Relaxed point defects in NbAsO5 (Pnma)

Each is one defect in a periodic cell, named by the atoms that it adds and removes. Nearby atoms may have rearranged, and its site needn't be the most stable one. Unless it was free, the lattice is the bulk crystal's, which may come from another functional.

One O vacancy (As12Nb12O59), relaxed in r2SCAN:
83
Lattice="7.6506 -6.6802 0 0 -6.6802 7.7727 -7.6506 -20.0405 7.7727" pbc="T T T"
As 0.977 -1.836 0.887
O 2.935 -5.099 1.505
O 0.902 -7.044 1.849
Nb 1.185 -5.106 1.905
O 4.783 -9.661 2.015
O 4.983 -6.944 2.014
O 1.051 -3.09 1.968
O -0.91 -4.991 2.404
As 4.853 -8.301 2.994
O 1.499 -11.76 3.818
O 3.365 -14.934 3.856
O 4.3 -11.74 3.872
O -1.488 -8.309 3.917
O 3.401 -8.219 3.859
O 1.522 -5.083 3.855
As 2.844 -18.374 4.81
As 2.881 -11.711 4.781
O 0.937 -15.021 5.312
O 0.957 -8.321 5.361
O 2.874 -16.988 5.737
O 2.887 -10.319 5.704
Nb 2.702 -8.334 5.739
O -1.02 -17.021 5.778
Nb 2.654 -15.007 5.766
O 2.878 -13.016 5.829
O -0.92 -10.356 5.801
O 2.798 -19.673 5.851
Nb -5.042 -15.003 5.857
Nb -1.183 -15.026 5.856
O -0.904 -13.045 5.899
Nb -1.151 -8.371 5.86
O 6.736 -13.074 5.967
O -2.898 -14.984 6.289
O 4.775 -15.048 6.286
As -0.969 -18.325 6.827
As -0.906 -11.668 6.84
O -5.287 -21.761 7.726
O 2.275 -21.727 7.73
O 0.438 -18.231 7.739
O -0.468 -15.135 7.749
O 2.315 -15.055 7.714
O 0.443 -24.986 7.819
O -0.431 -21.808 7.784
O -2.36 -18.308 7.802
O 5.309 -11.652 7.84
O -2.298 -11.627 7.8
O 0.499 -11.633 7.77
O -0.453 -8.495 7.795
As 0.929 -15.126 8.689
As 0.949 -21.97 8.879
O 2.914 -18.391 9.22
O -4.879 -18.254 9.268
O 0.905 -20.35 9.533
Nb 1.178 -18.465 9.617
Nb 1.086 -25.294 9.685
O -6.706 -20.493 9.667
O -2.937 -20.331 9.691
O 0.982 -16.411 9.732
O -2.813 -13.657 9.691
Nb -2.66 -24.981 9.796
O -2.974 -23.029 9.788
Nb -2.678 -18.338 9.754
Nb 5.006 -18.328 9.756
O -2.893 -16.354 9.772
O -0.873 -24.807 10.156
O -0.968 -18.366 10.179
As -2.952 -21.639 10.738
As -2.874 -14.974 10.711
O 1.437 -25.048 11.618
O -3.411 -18.413 11.646
O -3.343 -25.059 11.682
O -1.528 -21.655 11.662
O -4.333 -21.603 11.674
O -1.449 -28.404 11.757
As -4.754 -25.049 12.615
O 0.9 -28.389 13.134
O -0.974 -30.42 13.589
O -4.753 -26.376 13.63
O -4.777 -23.679 13.557
O -0.966 -26.396 13.679
Nb -1.143 -28.395 13.769
O -2.905 -28.402 14.11
As -0.962 -31.707 14.634
